Relaxed surfaces of Ti4GeN2 (P63/mmc)

Miller indices refer to the conventional cell with roughly a = 3.0 Å, c = 22.1 Å. A slab's termination, or an adsorbate's site, needn't be the most stable one. Unless it was free, the lattice is the bulk crystal's, which may come from another functional.

A (0001) slab (2 Ge, 4 N and 8 Ti atoms, net moment 0.9 μB), relaxed in RPBE:
14
Lattice="3.0507 0 0 -1.5254 2.642 0 0 0 34.871" pbc="T T F"
Ti 1.525 0.881 7.365
N 0 1.761 8.477
Ti 0 0 9.652
Ge 1.525 0.881 11.764
Ti 0 0 13.879
N 0 1.761 15.025
Ti 1.525 0.881 16.175
Ti 0 1.761 18.696
N 1.525 0.881 19.846
Ti 0 0 20.992
Ge 0 1.761 23.107
Ti 0 0 25.219
N 1.525 0.881 26.394
Ti 0 1.761 27.506

A (0001) slab with H added as an adsorbate (8 Ge, 1 H, 16 N and 32 Ti atoms, net moment 2 μB), relaxed in RPBE with the first 28 atoms held:
57
Lattice="6.1014 0 0 -3.0507 5.284 0 0 0 34.871" pbc="T T F"
Ti 1.525 0.881 6.115
Ti 4.576 0.881 6.115
Ti 0 3.523 6.115
Ti 3.051 3.523 6.115
N 0 1.761 7.227
N 3.051 1.761 7.227
N -1.525 4.403 7.227
N 1.525 4.403 7.227
Ti 0 0 8.402
Ti 3.051 0 8.402
Ti -1.525 2.642 8.402
Ti 1.525 2.642 8.402
Ge 1.525 0.881 10.514
Ge 4.576 0.881 10.514
Ge 0 3.523 10.514
Ge 3.051 3.523 10.514
Ti 0 0 12.629
Ti 3.051 0 12.629
Ti -1.525 2.642 12.629
Ti 1.525 2.642 12.629
N 0 1.761 13.775
N 3.051 1.761 13.775
N -1.525 4.403 13.775
N 1.525 4.403 13.775
Ti 1.525 0.881 14.925
Ti 4.576 0.881 14.925
Ti 0 3.523 14.925
Ti 3.051 3.523 14.925
Ti 0 1.76 17.444
Ti 3.051 1.761 17.444
Ti -1.526 4.404 17.444
Ti 1.526 4.404 17.444
N 1.525 0.88 18.593
N 4.576 0.88 18.593
N 0 3.523 18.592
N 3.051 3.523 18.593
Ti 0 0 19.742
Ti 3.051 0 19.736
Ti -1.525 2.642 19.736
Ti 1.525 2.642 19.736
Ge 0 1.766 21.86
Ge 3.051 1.761 21.861
Ge -1.521 4.401 21.86
Ge 1.521 4.401 21.86
Ti 0 0 23.968
Ti -1.521 2.645 23.986
Ti 1.521 2.645 23.986
Ti 0 5.278 23.986
N 0 3.523 25.146
N 1.526 0.881 25.155
N 4.575 0.881 25.155
N 3.051 3.522 25.155
Ti 0 1.749 26.26
Ti 3.051 1.761 26.261
Ti -1.536 4.409 26.26
Ti 1.536 4.409 26.26
H 0 0 27.263
